Relaxed surfaces of C32Rb6Te9 (Pmm2)

Miller indices refer to the conventional cell with roughly a = 11.6 Å, b = 17.0 Å, c = 4.9 Å. A slab's termination, or an adsorbate's site, needn't be the most stable one. Unless it was free, the lattice is the bulk crystal's, which may come from another functional.

A (100) slab (32 C, 6 Rb and 9 Te atoms), relaxed in r2SCAN+rVV10 with the first 6 atoms held:
47
Lattice="4.9022 0 0 0 16.9994 0 0 0 24.1331" pbc="T T F"
Te 2.319 2.836 12.618
Te 2.27 8.5 12.603
Te 2.319 14.164 12.618
Rb 4.754 0 12.813
Rb 4.721 5.664 12.77
Rb 4.721 11.335 12.77
Rb 4.778 0 8.085
Te 2.333 2.834 8.129
Rb 4.769 5.667 8.089
Te 2.315 8.5 8.126
Rb 4.769 11.332 8.089
Te 2.333 14.166 8.129
Te 3.958 2.826 10.384
Te 3.933 8.5 10.386
Te 3.958 14.174 10.384
C 1.182 0.708 16.186
C 3.631 0.708 16.186
C 2.407 1.418 16.194
C 4.858 1.418 16.184
C 2.407 2.832 16.205
C 4.858 2.833 16.194
C 1.182 3.541 16.2
C 3.632 3.541 16.204
C 1.183 4.957 16.202
C 3.633 4.956 16.207
C 2.408 5.668 16.208
C 4.859 5.667 16.208
C 2.409 7.083 16.219
C 4.859 7.084 16.215
C 1.183 7.792 16.216
C 3.633 7.792 16.224
C 1.183 9.207 16.216
C 3.633 9.207 16.224
C 2.409 9.917 16.219
C 4.859 9.916 16.215
C 2.408 11.332 16.208
C 4.859 11.333 16.208
C 1.183 12.042 16.202
C 3.633 12.043 16.207
C 1.182 13.458 16.2
C 3.632 13.458 16.204
C 2.407 14.167 16.205
C 4.858 14.166 16.194
C 2.407 15.581 16.194
C 4.858 15.582 16.184
C 1.182 16.291 16.186
C 3.631 16.291 16.186

A (041) slab (128 C, 24 Rb and 36 Te atoms), relaxed in r2SCAN+rVV10 with the first 66 atoms held:
188
Lattice="11.6028 0 0 0 25.9515 0 0 0 29.1254" pbc="T T F"
C 0 6.423 12.234
C 0 12.911 12.232
C 0 19.401 12.229
C 0 25.889 12.232
Rb 3.413 3.847 12.589
Rb 8.19 3.847 12.589
C 0 3.643 12.768
C 0 10.13 12.766
C 0 16.62 12.765
C 0 23.111 12.767
C 0 2.253 13.036
C 0 8.74 13.037
C 0 15.231 13.036
C 0 21.72 13.035
Te 3.581 7.557 13.125
Te 8.022 7.557 13.125
Te 5.801 24.811 13.148
C 0 5.962 13.571
C 0 12.452 13.571
C 0 18.94 13.567
C 0 25.426 13.568
Rb 3.413 11.266 13.663
Rb 8.19 11.266 13.663
C 0 4.574 13.841
C 0 11.06 13.839
C 0 17.549 13.835
C 0 24.039 13.838
Te 5.801 6.304 14.212
Te 3.565 14.934 14.226
Te 8.038 14.934 14.226
C 0 1.793 14.374
C 0 8.278 14.374
C 0 14.769 14.372
C 0 21.259 14.373
C 0 0.402 14.639
C 0 6.889 14.641
C 0 13.38 14.641
C 0 19.87 14.639
Rb 3.37 18.655 14.753
Rb 8.233 18.655 14.753
C 0 4.108 15.178
C 0 10.597 15.177
C 0 17.086 15.174
C 0 23.573 15.175
Te 5.801 13.709 15.31
Te 3.565 22.353 15.3
Te 8.038 22.353 15.3
C 0 2.719 15.446
C 0 9.207 15.443
C 0 15.697 15.44
C 0 22.185 15.443
Rb 3.413 0.143 15.8
Rb 8.19 0.143 15.8
C 0 6.426 15.977
C 0 12.916 15.976
C 0 19.407 15.978
C 0 25.891 15.979
C 0 5.036 16.248
C 0 11.527 16.247
C 0 18.016 16.246
C 0 24.5 16.247
Te 3.581 3.853 16.337
Te 8.022 3.853 16.337
Te 5.801 21.107 16.36
Rb 3.413 7.562 16.874
Rb 8.19 7.562 16.874
Rb 8.637 0.282 8.127
C 11.552 2.642 8.082
C 0.002 9.121 8.073
C 11.458 15.608 8.069
C 11.206 22.113 8.09
C 11.493 1.423 8.294
C 0.001 7.897 8.291
C 11.489 14.389 8.297
C 11.317 20.9 8.31
C 11.585 5.09 8.697
C 11.575 11.568 8.706
C 11.446 18.058 8.711
C 11.179 24.563 8.717
C 11.586 3.732 8.968
Te 8.02 3.864 8.983
Te 3.577 4.008 9.007
C 11.598 10.211 8.969
C 11.473 16.701 8.964
C 11.283 23.201 8.982
Rb 3.144 7.693 9.243
Rb 8.455 7.61 9.254
C 11.517 0.842 9.569
C 0.003 7.326 9.574
C 11.537 13.809 9.568
C 11.46 20.306 9.56
Te 6.429 20.455 9.564
C 11.602 5.939 9.813
C 11.574 12.423 9.813
C 11.502 18.919 9.807
C 11.426 25.408 9.814
Te 5.745 2.666 9.861
Te 3.599 11.227 10.044
Te 8.021 11.218 10.032
Rb 8.326 14.931 10.237
C 0.003 3.198 10.337
C 0.001 9.685 10.34
Rb 3.128 14.871 10.275
C 11.525 16.175 10.338
C 11.481 22.668 10.338
C 11.593 1.805 10.617
C 0.003 8.293 10.622
C 11.548 14.777 10.619
C 11.528 21.27 10.613
Te 7.829 18.722 11.006
Te 5.811 9.975 11.066
Te 3.56 18.375 11.139
C 0.002 5.495 11.166
C 11.598 11.98 11.165
C 11.567 18.473 11.159
C 11.545 24.965 11.162
C 0.006 4.108 11.422
C 0.001 10.595 11.424
C 11.565 17.088 11.421
C 11.556 23.579 11.423
Rb 3.399 22.233 11.498
Rb 8.483 22.497 11.676
Te 7.975 0.151 12.042
C 0.001 1.331 11.963
C 0.001 7.817 11.969
C 11.589 14.306 11.967
C 11.594 20.796 11.961
Te 3.569 0.029 12.091
Te 5.645 17.098 12.26
C 0.005 2.261 16.784
C 11.592 8.74 16.792
C 0.003 15.237 16.79
C 0.002 21.731 16.793
C 0.005 0.878 17.036
C 11.598 7.349 17.049
C 0.003 20.346 17.047
C 0.001 13.847 17.051
Te 8.075 11.2 17.339
Te 5.803 2.563 17.373
C 0.01 4.557 17.587
C 11.582 11.045 17.595
Te 3.536 11.211 17.575
C 0.007 17.553 17.603
C 0.004 24.037 17.591
C 0.013 3.173 17.871
C 11.569 9.649 17.879
C 0.008 16.151 17.878
C 0.004 22.652 17.879
Rb 3.106 14.942 17.951
Rb 8.514 14.901 17.991
Te 8.069 18.535 18.34
Te 3.571 18.552 18.344
C 0.012 0.42 18.374
C 11.6 6.869 18.388
C 11.599 13.394 18.407
C 0.01 19.919 18.41
C 11.57 12.006 18.636
C 0.01 24.982 18.638
C 0.015 5.473 18.651
C 0.014 18.522 18.659
Te 5.907 10.825 18.913
Rb 3.153 22.146 19.081
Rb 8.459 22.158 19.071
C 0.025 2.734 19.244
C 11.533 9.152 19.246
C 0.018 15.606 19.254
C 0.01 22.201 19.281
Te 4.503 25.576 19.318
C 0.021 1.324 19.445
Te 5.817 17.457 19.388
Te 7.238 25.643 19.36
C 11.569 7.763 19.469
C 0.012 14.237 19.534
C 0.014 20.809 19.486
Te 5.798 8.169 19.609
Rb 3.039 2.9 19.936
Rb 8.611 3.018 19.92
C 11.518 11.396 19.887
C 0.025 17.911 19.911
C 0.031 4.974 19.982
C 0.017 24.522 19.977
C 0.027 16.698 20.148
C 11.492 10.187 20.221
C 0.015 23.208 20.303
C 0.037 3.652 20.355
Rb 2.749 9.739 20.978
Te 0.028 0.317 21.266
Te 11.578 6.714 21.278

A (231) slab (128 C, 24 Rb and 36 Te atoms), relaxed in r2SCAN+rVV10 with the first 63 atoms held:
188
Lattice="15.1905 0 0 -5.6985 20.3756 0 0 0 28.009" pbc="T T F"
C 13.55 4.84 11.859
C -0.058 8.233 11.856
C 3.108 15.028 11.855
C 4.69 18.426 11.857
C 11.178 0.336 12.247
C -0.85 7.127 12.249
C 0.734 10.527 12.248
C 3.9 17.319 12.246
C 11.968 2.625 12.639
C -0.058 9.418 12.639
C 1.525 12.814 12.637
C 4.689 19.606 12.637
C 11.177 1.518 13.029
C 12.759 4.915 13.03
C 0.735 11.708 13.028
C 2.316 15.102 13.027
C 11.968 3.81 13.422
C -1.641 7.202 13.42
C 1.526 13.995 13.416
C 3.108 17.393 13.418
Te 5.06 5.437 13.522
Te 8.207 12.229 13.547
Te -3.819 18.999 13.532
Te 7.827 5.345 13.662
Te 10.97 12.109 13.7
Te -1.056 18.905 13.703
Rb 6.373 1.888 13.751
C 12.759 6.096 13.81
Rb 9.537 8.683 13.754
C -0.85 9.492 13.811
Rb -2.479 15.444 13.797
C 2.316 16.286 13.81
C 3.899 19.68 13.808
C 10.387 1.594 14.201
C -1.64 8.384 14.2
C -0.056 11.78 14.198
C 3.108 18.576 14.2
Rb 14.75 1.523 14.302
Rb 2.724 8.319 14.305
Rb 5.833 15.11 14.302
Te 1.27 4.862 14.394
Te 4.391 11.636 14.416
Te 7.555 18.432 14.418
C 9.597 0.485 14.589
C 11.176 3.882 14.593
C -0.848 10.675 14.591
C 0.736 14.071 14.587
C 10.386 2.775 14.983
C 11.968 6.168 14.98
C -0.056 12.963 14.979
C 1.526 16.362 14.981
C 11.176 5.063 15.373
C 12.761 8.462 15.372
C 0.736 15.255 15.37
C 2.316 18.647 15.371
C 8.804 0.561 15.763
C 11.968 7.353 15.763
C -1.639 10.75 15.761
C 1.525 17.542 15.761
C 9.595 2.85 16.153
C -2.429 9.644 16.152
C -0.848 13.038 16.151
C 2.314 19.829 16.153
Te 8.182 16.507 7.139
Te 4.225 7.338 7.269
Te 5.083 10.064 7.568
Rb 4.988 3.858 7.917
Te 2.346 1.385 7.962
Rb 8.493 12.104 8.349
C 6.534 15.561 8.311
C 5.376 12.888 8.4
C 2.215 5.163 8.619
C 5.693 14.445 8.622
C 7.347 17.866 8.625
C 0.926 2.708 8.733
Rb -3.683 17.977 8.706
C 2.845 7.663 8.801
C 1.192 4.208 8.911
C 3.556 10.134 9.021
C 6.426 16.855 8.992
C 8.399 20.223 8.997
C 2.012 6.532 9.145
C 4.27 12.603 9.257
C 7.427 19.164 9.271
C -0.302 2.319 9.407
C 2.74 8.976 9.379
C 3.441 11.404 9.627
C 4.751 14.841 9.647
C 13.986 1.11 9.657
C 0.122 4.604 9.752
Te 8.759 8.634 9.798
Te 6.683 1.306 9.931
C 3.947 13.771 10.012
C 5.531 17.101 10.023
C -0.708 3.525 10.073
C 0.984 6.843 10.099
Te -1.401 15.195 10.202
Te 4.035 0.483 10.252
C 4.689 16.038 10.348
C 0.057 5.825 10.414
C 1.752 9.165 10.424
Te 11.073 14.622 10.37
C 6.444 19.359 10.354
Te 11.354 8.356 10.648
C 12.948 1.298 10.721
Rb 9.866 5.129 10.66
C 2.475 11.515 10.729
Rb 0.891 18.018 10.736
C 5.547 18.321 10.728
C 0.883 8.09 10.776
Rb -2.123 11.608 10.762
C 12.089 0.212 11.097
C 13.578 3.631 11.119
C 1.648 10.409 11.118
C 3.11 13.839 11.103
Rb 5.947 10.49 11.264
Te 7.574 13.73 11.339
Te -4.84 20.209 11.318
Rb 8.704 17.065 11.412
C 12.808 2.501 11.487
Rb 2.47 3.354 11.509
C -0.842 5.944 11.489
C 2.348 12.712 11.488
C 3.873 16.137 11.479
Te 4.847 4.119 15.992
Te 6.148 10.975 16.433
C 8.78 1.755 16.525
C 10.343 5.174 16.507
C -1.631 11.922 16.525
C -0.106 15.372 16.5
Te 1.896 3.286 16.629
Rb 6.564 7.205 16.638
Te 8.591 17.344 16.749
Rb 9.432 13.554 16.757
C 9.544 4.064 16.883
C 11.067 7.495 16.876
C -0.855 14.24 16.883
C 0.608 17.655 16.88
Rb 2.542 13.001 17.094
Rb -3.261 19.614 17.13
C 10.246 6.397 17.228
C -0.258 16.576 17.24
C 1.397 19.955 17.25
Rb 6.156 20.298 17.244
Rb -0.294 6.373 17.292
C 11.835 9.793 17.251
C 7.879 1.875 17.612
C 10.953 8.734 17.594
C -2.502 12.034 17.621
C 0.524 18.883 17.59
Te 14.37 2.713 17.709
Te 6.048 13.847 17.704
Te 3.148 7.442 17.833
C 8.632 4.189 17.929
Te 1.426 9.604 17.874
C -1.729 14.336 17.943
C 7.003 0.811 17.953
C 11.761 11.027 17.956
C 7.816 3.123 18.287
C 9.288 6.554 18.275
C -2.532 13.25 18.272
C -1.291 16.736 18.298
Te 6.411 16.707 18.322
C 8.421 5.436 18.615
C 9.957 8.936 18.632
C -2.13 15.528 18.609
C -0.483 19.034 18.615
C 9.123 7.789 18.928
C 10.754 11.319 18.949
C -1.395 17.975 18.942
C 5.997 1 18.97
C -3.53 13.664 19.163
C 6.814 3.198 19.253
C 9.866 10.233 19.255
C -3.309 15.12 19.348
C -0.569 20.306 19.269
Te 1.338 1.61 19.486
C 7.378 5.502 19.519
C 10.693 12.692 19.507
C 5.955 2.307 19.584
Rb 4.682 10.188 19.563
Rb 3.814 4.397 19.769
Te 10.246 16.168 20.102
Te 7.502 7.46 20.285
Te 8.424 10.57 20.733
Te 9.076 13.396 20.657
Te 3.68 0.248 20.78
Rb -1.932 17.111 21.652

A (130) slab (96 C, 18 Rb and 27 Te atoms), relaxed in r2SCAN+rVV10 with the first 54 atoms held:
141
Lattice="4.9022 0 0 0 38.7377 0 0 0 31.1762" pbc="T T F"
Rb 4.721 12.811 12.821
Rb 4.721 25.726 12.817
Rb 4.754 38.676 12.838
C 0.087 3.588 13.043
C 2.538 3.589 13.042
C 0.09 16.502 13.041
C 2.542 16.501 13.043
Te 2.319 7.414 13.333
Te 2.27 20.339 13.342
Te 2.319 33.237 13.337
C 1.313 3.277 13.679
C 3.762 3.277 13.679
C 1.316 29.102 13.679
C 3.765 29.103 13.678
Te 3.954 9.416 14.329
C 0.09 15.878 14.317
C 2.541 15.879 14.315
Te 3.928 22.335 14.316
C 0.09 28.791 14.316
C 2.541 28.791 14.318
Te 3.954 35.253 14.304
C 1.313 2.655 14.954
C 3.762 2.655 14.954
C 1.316 15.568 14.954
C 3.765 15.567 14.955
Te 2.319 11.433 15.296
Te 2.27 24.331 15.291
Te 2.319 37.256 15.3
C 0.087 2.344 15.59
C 2.538 2.343 15.591
C 0.09 28.168 15.592
C 2.542 28.169 15.59
Rb 4.754 5.994 15.795
Rb 4.721 18.944 15.816
Rb 4.721 31.859 15.812
C 1.314 14.946 16.227
C 3.764 14.946 16.227
C 1.318 27.859 16.226
C 3.767 27.858 16.226
C 0.087 1.722 16.864
C 2.539 1.723 16.862
C 0.087 14.636 16.861
C 2.539 14.635 16.862
C 1.314 1.412 17.498
C 3.764 1.413 17.497
C 1.318 27.237 17.498
C 3.767 27.237 17.498
Rb 4.754 10.364 17.929
Rb 4.721 23.237 17.913
Rb 4.721 36.152 17.909
C 0.087 14.014 18.134
C 2.538 14.015 18.133
C 0.09 26.928 18.133
C 2.542 26.927 18.134
Te 1.312 33.227 6.634
Te 2.544 19.757 7.121
Te 1.303 6.257 7.61
C 0.139 32.194 8.103
C 2.483 32.209 8.113
Te 2.316 10.188 8.42
C 3.761 31.867 8.597
C 1.372 18.832 8.663
C 3.715 18.819 8.656
C 1.312 31.763 8.749
C 0.137 5.443 9.212
C 2.482 5.473 9.228
C 0.093 18.509 9.16
C 2.544 18.429 9.326
Te 4.724 24.71 9.274
Te 4.778 37.636 9.286
C 3.759 5.185 9.747
C 1.311 5.113 9.913
C 1.312 31.023 9.93
C 3.762 31.073 9.86
C 2.543 17.745 10.54
C 0.092 17.788 10.468
C 0.071 30.698 10.506
C 2.553 30.694 10.505
Te 2.258 24.039 10.586
Te 2.314 36.963 10.592
Rb 4.762 8.261 10.653
Rb 4.676 21.19 10.672
Rb 4.787 34.109 10.678
Te 2.31 11.016 10.935
C 3.761 4.526 11.086
C 1.304 17.445 11.129
C 3.783 17.44 11.126
C 1.312 4.494 11.161
C 0.072 4.205 11.757
C 2.55 4.201 11.757
C 0.08 30.03 11.763
C 2.547 30.023 11.758
C 1.311 16.81 12.403
C 3.774 16.806 12.401
C 1.314 29.714 12.392
C 3.764 29.711 12.398
Te 2.172 30.829 18.317
Te 2.42 4.949 18.371
Te 2.316 18.184 18.596
C 1.319 0.808 18.783
C 3.768 0.807 18.781
C 1.312 13.721 18.782
C 3.761 13.715 18.78
C 0.083 26.101 19.301
C 2.548 26.09 19.287
C 0.094 0.506 19.427
C 2.545 0.519 19.434
Te 4.037 6.944 19.47
Te 3.753 32.803 19.528
C 1.316 25.637 19.811
C 3.765 25.571 19.805
Te 3.861 20.089 19.918
C 1.309 13.132 20.079
C 3.758 13.129 20.079
Rb 4.577 29.228 20.188
Rb 4.859 3.454 20.426
Rb 4.761 16.341 20.398
Te 2.416 8.927 20.474
C 3.778 24.361 20.649
Te 1.991 34.659 20.555
C 0.082 12.814 20.721
C 2.532 12.835 20.729
C 1.307 24.501 20.66
C 0.097 38.656 20.726
C 2.55 38.657 20.723
C 2.505 23.8 20.913
Te 1.59 21.833 21.141
C 0.129 23.849 21.072
C 1.326 38.342 21.362
C 3.774 38.331 21.363
C 0.081 12.112 21.987
C 2.53 12.138 21.99
C 1.312 11.701 22.569
C 3.75 11.724 22.579
C 1.33 37.598 22.594
C 3.778 37.586 22.603
C 2.547 37.118 23.149
Rb 4.877 9.201 23.236
C 0.111 37.183 23.171
Rb 3.96 22.709 23.442
Rb 4.077 34.591 23.461

A (130) slab (128 C, 24 Rb and 36 Te atoms), relaxed in r2SCAN+rVV10 with the first 54 atoms held:
188
Lattice="4.9022 0 0 0 38.7377 0 0 0 36.2679" pbc="T T F"
C 0.087 2.344 15.59
C 2.538 2.343 15.591
C 0.09 28.168 15.592
C 2.542 28.169 15.59
Rb 4.754 5.994 15.795
Rb 4.721 18.944 15.816
Rb 4.721 31.859 15.812
C 1.314 14.946 16.227
C 3.764 14.946 16.227
C 1.318 27.859 16.226
C 3.767 27.858 16.226
C 0.087 1.722 16.864
C 2.539 1.723 16.862
C 0.087 14.636 16.861
C 2.539 14.635 16.862
C 1.314 1.412 17.498
C 3.764 1.413 17.497
C 1.318 27.237 17.498
C 3.767 27.237 17.498
Rb 4.754 10.364 17.929
Rb 4.721 23.237 17.913
Rb 4.721 36.152 17.909
C 0.087 14.014 18.134
C 2.538 14.015 18.133
C 0.09 26.928 18.133
C 2.542 26.927 18.134
Te 2.319 4.925 18.429
Te 2.319 17.84 18.425
Te 2.27 30.765 18.434
C 1.316 0.791 18.771
C 3.765 0.791 18.77
C 1.313 13.703 18.771
C 3.762 13.703 18.771
C 0.09 0.48 19.408
C 2.541 0.479 19.409
Te 3.954 6.942 19.396
Te 3.954 19.842 19.42
C 0.09 26.304 19.409
C 2.541 26.305 19.407
Te 3.928 32.761 19.408
C 1.313 13.081 20.046
C 3.762 13.081 20.046
C 1.316 25.993 20.045
C 3.765 25.993 20.046
Te 2.319 8.944 20.392
Te 2.319 21.859 20.387
Te 2.27 34.756 20.383
C 0.087 12.77 20.682
C 2.538 12.769 20.683
C 0.09 38.594 20.684
C 2.542 38.595 20.682
Rb 4.721 3.547 20.904
Rb 4.754 16.42 20.887
Rb 4.721 29.37 20.908
Te 1.311 33.346 6.706
Te 2.544 19.935 7.224
Te 1.299 6.302 7.627
C 0.139 32.271 8.146
C 2.483 32.288 8.158
Te 2.386 10.26 8.606
C 3.761 31.933 8.632
C 1.372 18.927 8.714
C 3.715 18.911 8.704
C 1.312 31.823 8.781
C 0.133 5.456 9.21
C 2.477 5.483 9.226
C 0.093 18.582 9.195
C 2.544 18.487 9.353
Te 4.652 24.915 9.541
Te 4.801 37.789 9.534
C 3.755 5.189 9.739
C 1.307 5.109 9.905
C 1.313 31.054 9.943
C 3.762 31.108 9.875
C 0.092 17.804 10.468
C 2.544 17.75 10.536
C 0.071 30.717 10.512
C 2.554 30.713 10.51
Rb 4.837 8.253 10.736
Rb 4.616 21.296 10.698
Rb 4.802 34.183 10.715
Te 2.182 24.187 10.828
Te 2.33 37.076 10.83
C 1.308 4.47 11.143
C 3.757 4.508 11.066
Te 2.395 11.037 11.14
C 1.303 17.432 11.115
C 3.784 17.428 11.112
C 0.065 4.177 11.735
C 2.549 4.172 11.733
C 2.548 30.017 11.75
C 0.079 30.024 11.755
C 1.309 16.772 12.375
C 3.776 16.768 12.373
C 1.315 29.7 12.376
C 3.764 29.695 12.387
C 0.074 3.562 13.019
C 2.543 3.555 13.015
Rb 4.813 12.941 12.978
C 0.091 16.463 13.019
C 2.543 16.458 13.005
Rb 4.781 0.051 13.113
Rb 4.639 25.818 13.137
Te 2.218 20.323 13.368
Te 2.327 33.233 13.382
Te 2.345 7.349 13.453
C 1.31 3.258 13.655
C 3.759 3.256 13.668
C 1.316 29.083 13.659
C 3.765 29.081 13.668
Te 3.966 9.38 14.339
C 0.09 15.863 14.309
C 2.541 15.854 14.294
Te 3.869 22.312 14.333
C 0.091 28.785 14.309
C 2.54 28.778 14.308
Te 3.958 35.253 14.327
C 1.313 2.651 14.945
C 1.317 15.558 14.945
C 3.764 15.558 14.947
C 3.761 2.651 14.955
Te 2.362 11.419 15.292
Te 2.235 24.287 15.396
Te 2.333 37.236 15.385
C 1.312 25.385 21.326
C 3.761 25.383 21.326
C 1.318 38.267 21.313
C 3.767 38.268 21.309
C 0.09 12.149 21.957
C 2.542 12.151 21.956
C 0.084 25.082 21.963
C 2.536 25.083 21.967
C 1.319 37.545 22.536
C 3.767 37.541 22.524
C 1.318 11.843 22.594
C 3.768 11.841 22.592
Rb 0.005 33.275 22.808
Rb 4.572 7.825 23.083
Rb 4.792 20.836 23.086
C 0.087 37.133 23.107
C 2.549 37.145 23.118
C 0.081 24.479 23.248
C 2.532 24.488 23.252
Te 2.175 2.443 23.376
Te 2.423 15.387 23.458
Te 2.307 28.414 23.593
C 1.322 11.231 23.875
C 3.771 11.23 23.872
C 1.307 24.192 23.899
C 3.755 24.186 23.896
C 0.083 36.228 24.209
C 2.552 36.223 24.201
C 0.097 10.923 24.516
C 2.548 10.935 24.522
Te 3.746 4.4 24.622
Te 4.039 17.381 24.568
C 3.767 35.678 24.693
C 1.318 35.75 24.701
Te 3.872 30.295 24.919
Rb 4.59 0.728 25.132
C 1.304 23.602 25.196
C 3.753 23.599 25.196
Rb 4.863 13.89 25.51
C 3.781 34.47 25.536
C 1.31 34.614 25.547
Te 1.978 6.273 25.617
Te 2.423 19.357 25.597
Rb 4.763 26.73 25.57
C 0.1 10.315 25.806
C 2.552 10.316 25.802
C 0.077 23.281 25.836
C 2.527 23.303 25.846
C 2.506 33.921 25.815
C 0.132 33.972 25.973
Te 1.599 31.977 26.149
C 1.329 9.99 26.437
C 3.776 9.979 26.437
C 0.076 22.574 27.1
C 2.525 22.599 27.103
C 1.332 9.225 27.656
C 3.781 9.213 27.662
C 1.307 22.157 27.678
C 3.745 22.181 27.691
C 2.55 8.735 28.203
C 0.113 8.795 28.225
Rb 4.877 19.661 28.359
Rb 3.955 33.017 28.407
Rb 4.056 6.209 28.534

A (001) slab (96 C, 18 Rb and 27 Te atoms), relaxed in r2SCAN+rVV10 with the first 53 atoms held:
141
Lattice="11.6028 0 0 0 16.9994 0 0 0 30.6398" pbc="T T F"
Rb 3.37 0 12.885
Rb 8.233 0 12.885
Rb 3.413 5.664 12.852
Rb 8.19 5.664 12.852
Rb 3.413 11.335 12.852
Rb 8.19 11.335 12.852
C 0 1.418 13.12
C 0 2.835 13.12
C 0 5.666 13.123
C 0 7.086 13.123
C 0 9.913 13.123
C 0 11.333 13.123
C 0 14.164 13.12
C 0 15.582 13.12
C 0 0.709 14.347
C 0 3.54 14.348
C 0 4.958 14.349
C 0 12.042 14.349
C 0 13.459 14.348
C 0 16.29 14.347
C 0 7.792 14.351
C 0 9.208 14.351
Te 3.581 8.5 15.303
Te 8.022 8.5 15.303
Te 3.565 2.836 15.352
Te 8.038 2.836 15.352
Te 3.565 14.164 15.352
Te 8.038 14.164 15.352
C 0 1.419 15.571
C 0 2.833 15.572
C 0 5.668 15.574
C 0 7.084 15.576
C 0 9.915 15.576
C 0 11.332 15.574
C 0 14.166 15.572
C 0 15.581 15.571
C 0 0.71 16.795
C 0 3.54 16.797
C 0 4.956 16.798
C 0 7.792 16.8
C 0 9.207 16.8
C 0 12.043 16.798
C 0 13.459 16.797
C 0 16.29 16.795
Te 5.801 2.82 16.987
Te 5.801 8.5 16.961
Te 5.801 14.18 16.987
Rb 3.37 0 17.788
Rb 8.233 0 17.788
Rb 3.413 5.664 17.754
Rb 8.19 5.664 17.754
Rb 3.413 11.335 17.754
Rb 8.19 11.335 17.754
C 11.355 1.491 8.286
C 11.414 2.73 8.321
C 11.5 5.755 8.305
C 11.515 6.988 8.311
C 11.515 10.011 8.311
C 11.5 11.244 8.305
C 11.414 14.27 8.321
C 11.355 15.508 8.286
Rb 8.322 0 8.42
Rb 5.758 5.665 9.321
Rb 5.758 11.335 9.321
C 11.458 0.694 9.436
C 11.493 3.554 9.437
C 11.523 4.94 9.433
C 11.554 7.806 9.435
C 11.554 9.193 9.435
C 11.523 12.059 9.433
C 11.493 13.445 9.437
C 11.458 16.305 9.436
Te 3.624 8.5 10.505
Te 7.941 8.5 10.491
Te 3.598 2.884 10.563
Te 7.975 2.903 10.561
Te 3.598 14.115 10.563
Te 7.975 14.096 10.561
C 11.536 1.419 10.661
C 11.543 2.83 10.665
C 11.567 5.668 10.662
C 11.578 7.081 10.664
C 11.578 9.919 10.664
C 11.567 11.332 10.662
C 11.543 14.169 10.665
C 11.536 15.58 10.661
C 11.582 0.707 11.89
C 11.586 3.542 11.893
C 11.587 4.954 11.892
C 11.596 7.794 11.893
C 11.596 9.206 11.893
C 11.587 12.045 11.892
C 11.586 13.457 11.893
C 11.582 16.292 11.89
Te 5.791 8.5 12.248
Te 5.767 2.843 12.254
Te 5.767 14.156 12.254
C 0.01 1.42 18.026
C 0.006 2.833 18.026
C 0.008 5.668 18.03
C 0.013 7.084 18.03
C 0.013 9.915 18.03
C 0.008 11.331 18.03
C 0.006 14.166 18.026
C 0.01 15.58 18.026
C 0.043 0.708 19.26
C 0.021 3.542 19.26
C 0.024 4.957 19.265
C 0.047 7.793 19.264
C 0.047 9.207 19.264
C 0.024 12.042 19.265
C 0.021 13.458 19.26
C 0.043 16.291 19.26
Te 8.033 2.864 20.019
Te 3.609 8.5 19.958
Te 8.057 8.5 19.982
Te 8.033 14.135 20.019
Te 3.552 2.866 20.086
Te 3.552 14.133 20.086
C 0.084 1.43 20.49
C 0.059 2.819 20.489
C 0.063 5.68 20.496
C 0.086 7.071 20.496
C 0.086 9.928 20.496
C 0.063 11.32 20.496
C 0.059 14.181 20.489
C 0.084 15.569 20.49
Te 5.86 8.5 21.536
C 0.162 0.624 21.632
Te 5.851 2.977 21.595
C 0.093 3.635 21.618
C 0.156 7.875 21.639
C 0.156 9.124 21.639
C 0.093 13.364 21.618
Te 5.851 14.023 21.595
C 0.162 16.375 21.632
C 0.103 4.882 21.653
C 0.103 12.117 21.653
Rb 3.468 0 22.237
Rb 3.099 5.753 22.194
Rb 3.099 11.246 22.194
